Relaxed structures from a DFT study of these cases:
- bis(tert-butylimido)bis(dimethylamido)molybdenum adsorbed on a full inhibitor layer of bis(dimethylamino)dimethylsilane (bound by SiMe2(NMe2)2 → SiC6H17N2* + ½ H2; 2.0 per nm²) on bare Mo(110)
- the reaction [C6H17N2Si]* + Mo(NtBu)2(NMe2)2 → NMe2* + [C6H17N2Si]Mo(NtBu)2(NMe2)* (Mo(NtBu)2(NMe2)2 = bis(tert-butylimido)bis(dimethylamido)molybdenum) at a full inhibitor layer of bis(dimethylamino)dimethylsilane (bound by SiMe2(NMe2)2 → SiC6H17N2* + ½ H2; 2.0 per nm²) on bare Mo(110)
- the reaction Mo(NtBu)2(NMe2)2 → Mo(NtBu)2(NMe2)* + NMe2* (Mo(NtBu)2(NMe2)2 = bis(tert-butylimido)bis(dimethylamido)molybdenum) at a full inhibitor layer of bis(dimethylamino)dimethylsilane (bound by SiMe2(NMe2)2 → SiC6H17N2* + ½ H2; 2.0 per nm²) on bare Mo(110)
- the reaction Mo(NtBu)2(NMe2)2 → Mo(NtBu)(NMe2)2* + NtBu* (Mo(NtBu)2(NMe2)2 = bis(tert-butylimido)bis(dimethylamido)molybdenum) at a full inhibitor layer of bis(dimethylamino)dimethylsilane (bound by SiMe2(NMe2)2 → SiC6H17N2* + ½ H2; 2.0 per nm²) on bare Mo(110)
- bis(tert-butylimido)bis(dimethylamido)molybdenum adsorbed on a full inhibitor layer of bis(dimethylamino)dimethylsilane (bound by SiMe2(NMe2)2 → SiC6H17N2* + ½ H2; 2.0 per nm²), less one molecule per cell, on bare Mo(110)
- the reaction Mo(NtBu)2(NMe2)2 → Mo(NtBu)(NMe2)2* + NtBu* (Mo(NtBu)2(NMe2)2 = bis(tert-butylimido)bis(dimethylamido)molybdenum) at a full inhibitor layer of bis(dimethylamino)dimethylsilane (bound by SiMe2(NMe2)2 → SiC6H17N2* + ½ H2; 2.0 per nm²), less one molecule per cell, on bare Mo(110)

They can include metastable forms and reference structures, such as a clean host or a free molecule. Learned potentials proposed many of the starting structures, and made any amorphous part.

A slab (C18H51Mo88N6Si3), relaxed in r2SCAN+rVV10 with the first 44 atoms held:
166
Lattice="12.9631 0 0 -6.1003 11.8623 0 0 0 27.5" pbc="T T F"
Mo 6.482 0 6
Mo 9.15 0.539 6
Mo 11.819 1.078 6
Mo 1.525 1.618 6
Mo 4.194 2.157 6
Mo 6.863 2.696 6
Mo 9.532 3.235 6
Mo -0.762 3.774 6
Mo 1.906 4.314 6
Mo 4.575 4.853 6
Mo 7.244 5.392 6
Mo -3.05 5.931 6
Mo -0.381 6.47 6
Mo 2.288 7.01 6
Mo 4.957 7.549 6
Mo 7.625 8.088 6
Mo -2.669 8.627 6
Mo 0 9.166 6
Mo 2.669 9.706 6
Mo 5.338 10.245 6
Mo -4.957 10.784 6
Mo -2.288 11.323 6
Mo 0 0 8.223
Mo 2.669 0.539 8.223
Mo 5.338 1.078 8.223
Mo 8.007 1.618 8.223
Mo 10.676 2.157 8.223
Mo 0.381 2.696 8.223
Mo 3.05 3.235 8.223
Mo 5.719 3.774 8.223
Mo 8.388 4.314 8.223
Mo -1.906 4.853 8.223
Mo 0.763 5.392 8.223
Mo 3.431 5.931 8.223
Mo 6.1 6.47 8.223
Mo 8.769 7.01 8.223
Mo -1.525 7.549 8.223
Mo 1.144 8.088 8.223
Mo 3.813 8.627 8.223
Mo 6.482 9.166 8.223
Mo -3.813 9.706 8.223
Mo -1.144 10.245 8.223
Mo 1.525 10.784 8.223
Mo 4.194 11.323 8.223
Mo 4.196 2.157 10.442
Mo 6.867 2.703 10.444
Mo -0.379 6.463 10.441
Mo 5.352 10.228 10.441
Mo -4.973 10.797 10.435
Mo 6.49 0.007 10.46
Mo 9.166 0.547 10.483
Mo 11.809 1.074 10.47
Mo 1.529 1.615 10.453
Mo 9.524 3.231 10.471
Mo -0.787 3.759 10.462
Mo 1.908 4.316 10.459
Mo 4.582 4.857 10.467
Mo 7.274 5.408 10.457
Mo -3.043 5.941 10.476
Mo 2.286 7.009 10.465
Mo 4.941 7.541 10.474
Mo 7.629 8.084 10.48
Mo -2.677 8.622 10.473
Mo 0.005 9.16 10.461
Mo 2.669 9.723 10.464
Mo -2.282 11.315 10.455
Mo 5.686 3.792 12.536
Mo -0.003 0.007 12.572
Mo 2.675 0.568 12.565
Mo 5.331 1.088 12.575
Mo 7.973 1.667 12.632
Mo 0.386 2.704 12.569
Mo 3.069 3.227 12.601
Mo 8.397 4.361 12.59
Mo -1.931 4.833 12.587
Mo 0.798 5.363 12.557
Mo 6.067 6.473 12.633
Mo -1.498 7.525 12.627
Mo 1.143 8.067 12.576
Mo 3.852 8.552 12.607
Mo 6.512 9.222 12.562
Mo -3.752 9.724 12.614
Mo -1.144 10.317 12.622
Mo 1.555 10.722 12.642
Mo 4.156 11.319 12.625
Mo 10.714 2.142 12.742
Mo 3.4 5.899 12.701
Mo 8.702 7.064 12.741
C 4.356 6.836 14.516
H 5.474 6.657 14.643
C -2.653 10.107 14.594
C 3.087 11.105 14.612
H 4.254 7.942 14.709
H -1.554 10.369 14.686
H 2.025 10.746 14.741
H 8.603 3.755 14.922
H -2.305 5.585 14.889
N 7.837 1.788 15.024
N -1.404 7.485 15.002
H 7.743 9.614 14.999
H 5.706 11.671 15.022
H 5.735 1.619 15.058
H -0.547 5.581 15.094
H 0.703 7.491 15.074
H 6.607 8.259 15.129
H 3.658 10.325 15.123
H -3.121 10.949 15.123
H -0.099 1.224 15.188
N 10.801 1.691 15.173
H 3.32 2.678 15.249
H 6.85 3.636 15.159
N 8.644 7.682 15.176
H 1.114 4.016 15.279
H 6.581 0.099 15.393
C 7.812 3.195 15.441
C -1.47 6.076 15.404
H -0.036 9.078 15.37
Si 9.267 0.829 15.519
C 11.92 0.778 15.524
Si -2.773 8.518 15.509
C 7.564 8.651 15.491
C 6.604 1.174 15.57
H 7.406 6.068 15.641
C -0.14 8.01 15.559
H -0.958 3.334 15.652
H 2.628 8.745 15.711
H 10.28 3.658 15.779
H 9.112 5.728 15.873
C 11.047 2.915 15.962
C 8.349 6.488 15.99
Si 3.779 6.027 16.149
C 3.595 3.242 16.161
H 4.678 3.359 16.151
C 1.504 4.393 16.245
N 2.936 4.522 16.224
H 7.95 3.313 16.529
H 1.046 5.359 16.454
H -1.585 5.954 16.495
H 11.976 0.62 16.611
H 6.505 1.379 16.645
H -0.073 7.808 16.637
H 7.477 8.811 16.576
H 6.024 5.029 16.812
C 2.724 8.538 16.776
H 3.32 2.613 17.023
H 11.088 2.692 17.038
H 1.195 3.681 17.026
N 2.728 7.115 17.008
H 8.255 6.742 17.054
C 5.297 5.729 17.222
H 3.622 9.057 17.156
H 1.86 8.999 17.272
C 9.159 0.64 17.39
H 5.818 6.672 17.407
C -2.651 8.713 17.377
H -1.787 9.329 17.635
H 2.219 11.852 17.65
H 10.058 0.171 17.795
H -3.533 9.222 17.773
H 9.018 1.588 17.916
H -2.553 7.763 17.91
H 4.968 5.332 18.186
C 2.429 6.783 18.389
H 2.442 5.702 18.532
H 1.43 7.15 18.663
H 3.148 7.228 19.096

A slab (C30H81Mo89N10Si3, net moment 0.7 μB), relaxed in r2SCAN+rVV10 with the first 44 atoms held:
213
Lattice="12.9631 0 0 -6.1003 11.8623 0 0 0 32.5" pbc="T T F"
Mo 6.482 0 6
Mo 9.15 0.539 6
Mo 11.819 1.078 6
Mo 1.525 1.618 6
Mo 4.194 2.157 6
Mo 6.863 2.696 6
Mo 9.532 3.235 6
Mo -0.762 3.774 6
Mo 1.906 4.314 6
Mo 4.575 4.853 6
Mo 7.244 5.392 6
Mo -3.05 5.931 6
Mo -0.381 6.47 6
Mo 2.288 7.01 6
Mo 4.957 7.549 6
Mo 7.625 8.088 6
Mo -2.669 8.627 6
Mo 0 9.166 6
Mo 2.669 9.706 6
Mo 5.338 10.245 6
Mo -4.957 10.784 6
Mo -2.288 11.323 6
Mo 0 0 8.223
Mo 2.669 0.539 8.223
Mo 5.338 1.078 8.223
Mo 8.007 1.618 8.223
Mo 10.676 2.157 8.223
Mo 0.381 2.696 8.223
Mo 3.05 3.235 8.223
Mo 5.719 3.774 8.223
Mo 8.388 4.314 8.223
Mo -1.906 4.853 8.223
Mo 0.763 5.392 8.223
Mo 3.431 5.931 8.223
Mo 6.1 6.47 8.223
Mo 8.769 7.01 8.223
Mo -1.525 7.549 8.223
Mo 1.144 8.088 8.223
Mo 3.813 8.627 8.223
Mo 6.482 9.166 8.223
Mo -3.813 9.706 8.223
Mo -1.144 10.245 8.223
Mo 1.525 10.784 8.223
Mo 4.194 11.323 8.223
Mo 6.862 2.707 10.436
Mo -0.376 6.468 10.437
Mo 5.347 10.22 10.435
Mo -4.971 10.796 10.43
Mo -2.287 11.305 10.45
Mo 6.486 0.008 10.458
Mo 9.16 0.541 10.478
Mo 11.804 1.069 10.458
Mo 1.539 1.621 10.461
Mo 4.185 2.152 10.467
Mo 9.524 3.23 10.471
Mo -0.781 3.764 10.453
Mo 1.923 4.332 10.477
Mo 4.569 4.856 10.483
Mo 7.271 5.41 10.462
Mo -3.041 5.937 10.469
Mo 2.291 7.008 10.469
Mo 4.938 7.534 10.478
Mo 7.63 8.082 10.478
Mo -2.68 8.623 10.47
Mo 0.002 9.162 10.456
Mo 2.669 9.719 10.463
Mo 0.355 2.721 12.534
Mo 5.685 3.791 12.544
Mo 0.821 5.379 12.549
Mo 6.83 11.828 12.546
Mo 2.565 0.597 12.633
Mo 5.366 1.082 12.55
Mo 7.989 1.667 12.618
Mo 8.415 4.352 12.594
Mo -1.925 4.837 12.576
Mo 6.071 6.47 12.626
Mo -1.493 7.499 12.607
Mo 1.149 8.073 12.576
Mo 3.846 8.555 12.601
Mo 6.504 9.207 12.558
Mo -3.754 9.738 12.611
Mo -1.151 10.319 12.611
Mo 1.541 10.718 12.643
Mo 4.126 11.319 12.629
Mo 10.727 2.114 12.714
Mo 3.15 3.215 12.733
Mo 8.716 7.063 12.732
Mo 3.405 5.902 12.811
N 2.655 1.866 14.452
H 0.555 2.248 14.552
C -2.638 10.031 14.587
C 2.998 11.084 14.617
H 5.481 6.636 14.68
C 4.375 6.907 14.718
H 4.392 8.04 14.669
H -1.564 10.369 14.689
H 1.901 10.826 14.722
H 8.928 3.758 14.792
H 4.321 0.686 14.921
H -2.093 5.439 14.898
H -0.198 0.537 14.973
N 7.979 1.889 15.001
N -1.359 7.422 14.968
H 0.733 7.542 14.993
H 7.762 9.537 14.989
H 5.923 2.017 15.063
H 7.158 3.813 15.058
N 8.7 7.629 15.126
H 3.482 10.243 15.12
H -3.169 10.822 15.125
N 10.873 1.525 15.213
C 1.48 2.344 15.16
H -0.354 5.592 15.158
H 6.657 8.175 15.221
H -0.074 9.103 15.239
C 8.088 3.305 15.348
H 5.333 11.322 15.327
H 6.525 0.381 15.384
C 3.612 1.347 15.425
C -1.324 6.024 15.419
Si 9.279 0.801 15.531
H 1.554 3.384 15.476
H 3.579 4.216 15.545
C -0.125 8.04 15.478
Si -2.725 8.444 15.481
C 7.629 8.581 15.51
C 11.841 0.446 15.554
C 6.7 1.441 15.573
H 9.225 5.648 15.587
H 7.51 5.989 15.614
H 1.724 5.746 15.74
H -0.779 3.093 15.772
H 10.49 3.508 15.842
H 4.184 2.113 15.943
C 8.489 6.384 15.878
H 1.263 1.725 16.046
C 11.198 2.711 16.031
H 2.125 8.594 16.048
H 3.093 0.751 16.193
H 8.251 3.47 16.426
H -1.477 5.929 16.508
H 12.105 0.488 16.621
C 3.678 4.204 16.644
Si 4.272 6.83 16.633
H -0.041 7.898 16.562
H 7.62 8.765 16.595
H 6.646 1.646 16.653
C 1.787 5.651 16.834
H 4.724 4.041 16.905
H 8.54 6.544 16.963
C 2.476 8.912 17.029
H 2.547 10 17.006
H 11.184 2.469 17.099
H 3.092 3.383 17.059
H 1.196 4.789 17.155
N 3.197 5.471 17.241
H 6.288 5.463 17.201
H 1.381 6.542 17.306
N 3.764 8.323 17.315
C 9.128 0.724 17.413
C -2.589 8.622 17.355
C 5.832 6.388 17.55
H 6.579 7.172 17.488
H -1.745 9.272 17.6
H 8.237 0.179 17.731
H 9.064 1.727 17.849
H 1.723 8.651 17.789
H -3.479 9.095 17.776
H 9.99 0.228 17.866
H -2.44 7.675 17.882
H 4.77 10.009 18.069
H 0.255 2.425 18.37
C 4.438 9.014 18.397
H 5.145 1.756 18.617
H 7.011 3.463 18.568
H 5.584 6.241 18.604
H 5.306 8.466 18.752
H -0.713 3.818 18.881
C -0.266 2.88 19.217
H 3.766 9.152 19.253
Mo 3.205 4.898 19.439
H -1.066 2.206 19.537
H 1.194 7.064 19.593
C 5.237 1.727 19.706
C 7.05 3.458 19.66
N 4.732 4.102 19.819
N 1.743 4.017 19.862
H 5.965 0.956 19.974
H 1.834 1.322 19.981
H 7.801 2.729 19.975
H 7.359 4.45 19.996
H 4.266 1.456 20.123
C 5.674 3.098 20.236
N 3.139 6.705 20.304
C 0.723 3.139 20.358
C 1.85 7.35 20.418
H 1.953 8.446 20.399
C 1.339 1.816 20.819
H 0.572 1.147 21.217
H -0.435 4.767 21.197
H 4.997 6.637 21.264
H 1.34 7.084 21.358
C 4.013 7.087 21.392
H 4.131 8.18 21.426
C 0.008 3.826 21.527
H 2.082 2 21.598
C 5.735 3.076 21.766
H -0.783 3.186 21.925
H 6.448 2.324 22.112
H 6.043 4.051 22.148
H 4.75 2.843 22.175
H 0.719 4.043 22.326
H 3.617 6.774 22.372

A slab (C24H64Mo89N8Si2), relaxed in r2SCAN+rVV10 with the first 44 atoms held:
187
Lattice="12.9631 0 0 -6.1003 11.8623 0 0 0 27.5" pbc="T T F"
Mo 6.482 0 6
Mo 9.15 0.539 6
Mo 11.819 1.078 6
Mo 1.525 1.618 6
Mo 4.194 2.157 6
Mo 6.863 2.696 6
Mo 9.532 3.235 6
Mo -0.762 3.774 6
Mo 1.906 4.314 6
Mo 4.575 4.853 6
Mo 7.244 5.392 6
Mo -3.05 5.931 6
Mo -0.381 6.47 6
Mo 2.288 7.01 6
Mo 4.957 7.549 6
Mo 7.625 8.088 6
Mo -2.669 8.627 6
Mo 0 9.166 6
Mo 2.669 9.706 6
Mo 5.338 10.245 6
Mo -4.957 10.784 6
Mo -2.288 11.323 6
Mo 0 0 8.223
Mo 2.669 0.539 8.223
Mo 5.338 1.078 8.223
Mo 8.007 1.618 8.223
Mo 10.676 2.157 8.223
Mo 0.381 2.696 8.223
Mo 3.05 3.235 8.223
Mo 5.719 3.774 8.223
Mo 8.388 4.314 8.223
Mo -1.906 4.853 8.223
Mo 0.763 5.392 8.223
Mo 3.431 5.931 8.223
Mo 6.1 6.47 8.223
Mo 8.769 7.01 8.223
Mo -1.525 7.549 8.223
Mo 1.144 8.088 8.223
Mo 3.813 8.627 8.223
Mo 6.482 9.166 8.223
Mo -3.813 9.706 8.223
Mo -1.144 10.245 8.223
Mo 1.525 10.784 8.223
Mo 4.194 11.323 8.223
Mo 11.817 1.077 10.447
Mo 1.521 1.608 10.45
Mo 4.192 2.158 10.438
Mo 7.241 5.394 10.447
Mo 0.002 9.171 10.444
Mo 5.349 10.244 10.441
Mo 6.509 0.022 10.479
Mo 9.152 0.53 10.457
Mo 6.863 2.704 10.463
Mo 9.514 3.213 10.476
Mo -0.747 3.798 10.458
Mo 1.92 4.343 10.491
Mo 4.567 4.855 10.464
Mo -3.047 5.926 10.454
Mo -0.388 6.473 10.459
Mo 2.266 6.99 10.485
Mo 4.926 7.518 10.47
Mo 7.638 8.1 10.464
Mo -2.667 8.628 10.456
Mo 2.679 9.713 10.464
Mo -4.955 10.79 10.465
Mo -2.302 11.308 10.472
Mo 0.378 2.663 12.539
Mo 5.696 3.782 12.545
Mo -1.922 4.855 12.546
Mo 8.729 7.003 12.537
Mo 6.471 9.162 12.53
Mo 2.703 0.571 12.589
Mo 5.322 1.069 12.578
Mo 10.681 2.166 12.561
Mo 3.086 3.229 12.575
Mo 8.401 4.337 12.59
Mo 6.097 6.451 12.557
Mo -1.519 7.564 12.569
Mo 1.127 8.074 12.593
Mo 3.793 8.606 12.551
Mo -1.122 10.28 12.579
Mo 1.498 10.76 12.604
Mo 4.213 11.385 12.608
Mo 6.868 11.79 12.645
Mo 8.006 1.613 12.844
Mo 0.815 5.382 12.831
Mo -3.774 9.714 12.816
Mo 3.367 5.945 13.027
C 2.638 11.685 14.406
H -0.348 2.607 14.528
H 5.351 8.445 14.459
C -4.364 11.497 14.473
H 3.673 11.245 14.583
H 2.257 0.625 14.658
H 1.486 2.816 14.701
H 7.823 4.507 14.707
H -2.326 7.112 14.686
H 1.965 10.822 14.687
H -5.442 11.685 14.738
N 0.348 4.595 14.85
H 8.352 6.998 14.932
C 0.502 3.165 15.042
H 5.739 3.285 15.037
H -1.749 4.457 15.027
H 6.251 6.089 14.982
N 3.584 6.501 14.994
H -1.383 8.616 14.966
H 1.534 8.643 15.104
N 7.683 2.461 15.219
N -3.489 8.772 15.154
H 9.352 3.738 15.314
C -2.245 8.035 15.301
H -1.071 10.837 15.272
H 11.413 0.358 15.443
H 5.778 1.563 15.411
C 8.273 3.779 15.425
H 3.955 9.077 15.379
C -0.896 4.952 15.538
H -1.028 6.022 15.535
H 7.429 8.409 15.479
C 4.88 8.5 15.463
C 6.275 2.514 15.61
C 8.382 7.901 15.57
Mo 1.946 5.743 15.652
Si -3.535 10.443 15.743
Si 8.533 1.017 15.8
C 4.569 7.088 15.944
C 5.783 6.173 15.974
H 0.387 2.875 16.091
C 1.163 8.592 16.136
H 5.56 9.039 16.13
C -1.786 10.978 16.091
H 0.202 9.115 16.171
H 4.303 0.183 16.317
H 5.46 5.17 16.256
H -2.073 7.7 16.337
H 3.882 2.624 16.383
H 8.016 4.196 16.411
C 11.202 0.729 16.451
N 10.03 1.575 16.464
H 2.318 1.849 16.601
H -0.891 4.588 16.577
N 1.039 7.228 16.581
H 8.513 7.554 16.606
H 6.175 2.758 16.68
H 6.532 6.517 16.689
H 12.062 1.323 16.77
H 1.86 9.164 16.77
H 0.55 11.583 16.83
H 0.705 0.296 17.049
N 2.306 4.622 16.967
H -1.414 10.457 16.981
C 3.139 2.336 17.126
H 5.026 11.734 17.142
C 7.539 0.24 17.185
N -4.371 10.361 17.267
C 4.089 7.261 17.399
H 3.288 7.994 17.472
C 9.93 2.275 17.737
H 2.076 11.364 17.683
H 3.579 1.612 17.817
H 9.004 2.848 17.803
H 3.748 6.329 17.832
C -5.09 11.473 17.836
H 7.226 0.965 17.941
H 10.765 2.978 17.851
C 2.66 3.572 17.889
C 0.52 7.151 17.928
H -3.17 8.742 17.89
H 4.933 7.632 17.987
H -0.408 7.736 18.015
H 0.606 2.879 18.144
H 4.684 4.295 18.246
H 0.309 6.12 18.204
C -3.81 9.521 18.308
H 6.972 11.138 18.367
H 1.624 0.175 18.554
H 9.956 1.584 18.595
H 1.232 7.568 18.658
C 1.439 3.228 18.756
C 3.791 4.04 18.818
H -4.603 9.027 18.885
H -3.2 10.104 19.017
H 1.112 4.106 19.317
H 3.486 4.915 19.395
H 1.694 2.438 19.468
H 4.044 3.239 19.517

A slab (C24H64Mo89N8Si2), relaxed in r2SCAN+rVV10 with the first 44 atoms held:
187
Lattice="12.9631 0 0 -6.1003 11.8623 0 0 0 27.5" pbc="T T F"
Mo 6.482 0 6
Mo 9.15 0.539 6
Mo 11.819 1.078 6
Mo 1.525 1.618 6
Mo 4.194 2.157 6
Mo 6.863 2.696 6
Mo 9.532 3.235 6
Mo -0.762 3.774 6
Mo 1.906 4.314 6
Mo 4.575 4.853 6
Mo 7.244 5.392 6
Mo -3.05 5.931 6
Mo -0.381 6.47 6
Mo 2.288 7.01 6
Mo 4.957 7.549 6
Mo 7.625 8.088 6
Mo -2.669 8.627 6
Mo 0 9.166 6
Mo 2.669 9.706 6
Mo 5.338 10.245 6
Mo -4.957 10.784 6
Mo -2.288 11.323 6
Mo 0 0 8.223
Mo 2.669 0.539 8.223
Mo 5.338 1.078 8.223
Mo 8.007 1.618 8.223
Mo 10.676 2.157 8.223
Mo 0.381 2.696 8.223
Mo 3.05 3.235 8.223
Mo 5.719 3.774 8.223
Mo 8.388 4.314 8.223
Mo -1.906 4.853 8.223
Mo 0.763 5.392 8.223
Mo 3.431 5.931 8.223
Mo 6.1 6.47 8.223
Mo 8.769 7.01 8.223
Mo -1.525 7.549 8.223
Mo 1.144 8.088 8.223
Mo 3.813 8.627 8.223
Mo 6.482 9.166 8.223
Mo -3.813 9.706 8.223
Mo -1.144 10.245 8.223
Mo 1.525 10.784 8.223
Mo 4.194 11.323 8.223
Mo 7.234 5.393 10.446
Mo 9.908 5.926 10.444
Mo -0.387 6.479 10.448
Mo -2.664 8.636 10.443
Mo 0.01 9.173 10.438
Mo 6.511 0.022 10.48
Mo 9.155 0.529 10.454
Mo 11.819 1.078 10.455
Mo 1.524 1.608 10.458
Mo 4.178 2.14 10.452
Mo 6.855 2.7 10.465
Mo 9.508 3.21 10.471
Mo -0.747 3.799 10.452
Mo 1.922 4.344 10.485
Mo 4.565 4.851 10.472
Mo 2.268 6.99 10.484
Mo 4.925 7.515 10.485
Mo 7.632 8.097 10.454
Mo 2.686 9.71 10.47
Mo 5.359 10.246 10.453
Mo -4.946 10.809 10.479
Mo -2.282 11.316 10.456
Mo 0.352 2.715 12.54
Mo 5.683 3.777 12.541
Mo -1.939 4.871 12.526
Mo 8.761 6.999 12.525
Mo -1.494 7.549 12.537
Mo 6.495 9.172 12.539
Mo 5.288 1.055 12.569
Mo 10.658 2.167 12.562
Mo 3.05 3.228 12.571
Mo 8.383 4.344 12.586
Mo 6.106 6.455 12.573
Mo 1.13 8.072 12.603
Mo 3.802 8.608 12.564
Mo -1.13 10.254 12.576
Mo 1.496 10.761 12.593
Mo 4.217 11.389 12.614
Mo 2.636 0.544 12.705
Mo -3.751 9.661 12.697
Mo -6.077 11.833 12.659
Mo 8.012 1.616 12.841
Mo 0.808 5.419 12.83
Mo 3.354 5.928 13.065
C 2.634 11.671 14.401
H -0.625 2.841 14.454
H 3.652 11.187 14.573
C 1.596 0.236 14.727
H 7.797 4.512 14.652
H 4.962 8.634 14.65
H 1.937 10.831 14.691
N 0.146 4.799 14.826
H 6.31 6.341 14.821
H -5.591 11.835 14.822
H 1.166 2.974 14.885
H -1.972 4.872 14.902
H 7.506 7.995 14.875
H 5.754 3.261 15.029
N 3.566 6.366 15.041
C 0.166 3.369 15.079
H 1.605 8.616 15.096
N -3.855 9.331 15.062
H 7.025 9.686 15.106
H -1.202 11.267 15.054
H 1.666 1.236 15.165
N 7.711 2.457 15.165
H 9.357 3.761 15.226
H -3.258 7.318 15.238
H -1.133 6.404 15.289
H -1.932 8.491 15.269
H 5.82 1.537 15.372
C 8.28 3.787 15.356
C -1.091 5.326 15.406
C 7.745 8.917 15.413
H 11.364 0.17 15.496
C 6.308 2.489 15.58
C -2.954 8.305 15.608
Mo 1.846 5.752 15.673
C 4.613 8.457 15.686
Si 8.586 1.038 15.771
C 5.874 6.241 15.829
H 3.628 8.907 15.806
H 0.036 8.97 15.81
Si -3.562 10.949 15.816
H 5.717 5.176 16.002
C 4.546 6.962 15.985
C 1.042 8.594 16.037
C -1.735 11.219 16.01
H -0.117 3.127 16.106
H 8.035 4.205 16.343
N 10.11 1.613 16.374
H 5.308 8.969 16.356
H 4.523 0.304 16.53
C 11.192 0.655 16.461
H -1.177 5.062 16.472
H 6.622 6.61 16.535
H 7.642 8.737 16.491
H 3.688 2.592 16.592
N 1.01 7.268 16.594
H -1.282 10.431 16.614
H 12.12 1.164 16.739
H 6.228 2.712 16.653
H -2.987 8.292 16.711
H 1.519 9.299 16.735
H 0.644 11.634 16.907
N 2.049 4.609 17.001
H 6.836 10.933 16.983
C 7.648 0.297 17.216
H 1.329 1.888 17.19
H 4.903 11.746 17.228
C 4.187 6.846 17.476
N -4.097 10.904 17.479
C 10.043 2.378 17.614
C 3.745 2.995 17.607
H 4.536 3.746 17.628
H 9.15 3.001 17.655
H 10.914 3.038 17.699
H 3.22 7.294 17.704
H 2.203 11.43 17.704
H 4.171 5.806 17.788
H -0.677 7.64 17.79
C 0.345 7.238 17.876
C -5.489 10.872 17.859
H 7.368 1.039 17.968
C 2.4 3.617 17.987
C 1.352 2.503 18.089
H 4.955 7.368 18.054
H 4.01 2.188 18.297
H 0.359 2.922 18.27
H 0.289 6.222 18.258
H 7.218 9.944 18.395
H -2.202 10.863 18.41
H 10.034 1.724 18.501
H -5.746 11.711 18.523
H 0.876 7.864 18.611
C -3.257 10.767 18.651
H 1.604 1.851 18.929
H -3.407 9.795 19.146
C 2.485 4.295 19.366
H 3.195 5.12 19.371
H -3.501 11.542 19.393
H 1.507 4.683 19.654
H 2.796 3.563 20.115

A slab (C12H34Mo88N4Si2), relaxed in r2SCAN+rVV10 with the first 44 atoms held:
140
Lattice="12.9631 0 0 -6.1003 11.8623 0 0 0 25" pbc="T T F"
Mo 6.482 0 6
Mo 9.15 0.539 6
Mo 11.819 1.078 6
Mo 1.525 1.618 6
Mo 4.194 2.157 6
Mo 6.863 2.696 6
Mo 9.532 3.235 6
Mo -0.762 3.774 6
Mo 1.906 4.314 6
Mo 4.575 4.853 6
Mo 7.244 5.392 6
Mo -3.05 5.931 6
Mo -0.381 6.47 6
Mo 2.288 7.01 6
Mo 4.957 7.549 6
Mo 7.625 8.088 6
Mo -2.669 8.627 6
Mo 0 9.166 6
Mo 2.669 9.706 6
Mo 5.338 10.245 6
Mo -4.957 10.784 6
Mo -2.288 11.323 6
Mo 0 0 8.223
Mo 2.669 0.539 8.223
Mo 5.338 1.078 8.223
Mo 8.007 1.618 8.223
Mo 10.676 2.157 8.223
Mo 0.381 2.696 8.223
Mo 3.05 3.235 8.223
Mo 5.719 3.774 8.223
Mo 8.388 4.314 8.223
Mo -1.906 4.853 8.223
Mo 0.763 5.392 8.223
Mo 3.431 5.931 8.223
Mo 6.1 6.47 8.223
Mo 8.769 7.01 8.223
Mo -1.525 7.549 8.223
Mo 1.144 8.088 8.223
Mo 3.813 8.627 8.223
Mo 6.482 9.166 8.223
Mo -3.813 9.706 8.223
Mo -1.144 10.245 8.223
Mo 1.525 10.784 8.223
Mo 4.194 11.323 8.223
Mo 4.185 2.134 10.445
Mo 1.909 4.316 10.448
Mo 7.243 5.394 10.445
Mo -2.665 8.629 10.442
Mo 6.505 0.025 10.489
Mo 9.15 0.534 10.465
Mo 11.809 1.079 10.466
Mo 1.526 1.608 10.462
Mo 6.864 2.703 10.461
Mo 9.515 3.212 10.493
Mo -0.758 3.78 10.458
Mo 4.574 4.848 10.452
Mo 9.909 5.929 10.451
Mo -0.384 6.48 10.458
Mo 2.285 7.008 10.457
Mo 4.956 7.546 10.461
Mo 7.635 8.103 10.459
Mo -0.002 9.173 10.451
Mo 2.674 9.712 10.475
Mo 5.357 10.25 10.458
Mo -4.95 10.797 10.482
Mo -2.286 11.307 10.458
Mo 5.695 3.772 12.535
Mo 8.77 6.981 12.545
Mo 0.009 0.007 12.649
Mo 5.281 1.061 12.565
Mo 10.707 2.206 12.598
Mo 0.384 2.748 12.571
Mo 3.027 3.246 12.566
Mo 8.405 4.353 12.612
Mo -1.878 4.866 12.591
Mo 0.777 5.41 12.612
Mo 3.416 5.93 12.611
Mo 6.082 6.46 12.566
Mo -1.495 7.537 12.571
Mo 1.152 8.092 12.616
Mo 3.79 8.611 12.572
Mo 6.45 9.146 12.597
Mo -1.158 10.234 12.599
Mo 1.49 10.75 12.621
Mo 4.207 11.385 12.626
Mo 2.619 0.547 12.698
Mo -3.799 9.655 12.683
Mo 7.999 1.613 12.838
C 2.629 11.744 14.387
H 7.631 4.528 14.586
H 3.662 11.303 14.596
C 1.555 0.28 14.707
H 1.965 10.871 14.683
H 0.459 0.052 14.801
H 7.096 8.091 14.843
H 6.752 9.854 14.907
H -1.312 11.225 14.918
H 5.637 3.327 14.986
N -4.143 9.306 14.997
H 1.639 1.28 15.153
N 7.582 2.49 15.161
H 9.228 3.822 15.167
H 9.214 7.232 15.191
H 5.668 1.593 15.339
C 8.148 3.831 15.302
C 7.397 9.048 15.3
H -2.325 8.267 15.354
C 6.167 2.541 15.547
H 11.309 0.402 15.555
C -3.385 8.186 15.596
Si -3.657 10.894 15.75
Si 8.482 1.087 15.779
C -1.803 11.005 15.875
H 7.909 4.287 16.273
H -1.341 10.108 16.291
N 9.941 1.743 16.417
H 7.212 8.972 16.378
C 11.166 0.982 16.47
H -1.577 11.839 16.547
H 12.03 1.651 16.562
H 6.055 2.78 16.615
H -3.521 8.167 16.688
H 0.547 11.563 16.751
H 6.844 11.307 16.951
C 7.507 0.248 17.134
H 11.172 0.303 17.336
N -4.141 10.87 17.414
C 9.812 2.564 17.614
H 10.539 3.384 17.598
H 2.07 11.379 17.608
H 8.817 3.001 17.695
C -5.492 11.162 17.824
H 7.162 0.934 17.912
H -2.277 10.343 18.249
H 0.554 0.213 18.434
H 7.038 10.342 18.416
H 9.988 1.973 18.525
C -3.296 10.573 18.552
H -3.681 9.711 19.115
H -3.258 11.422 19.249
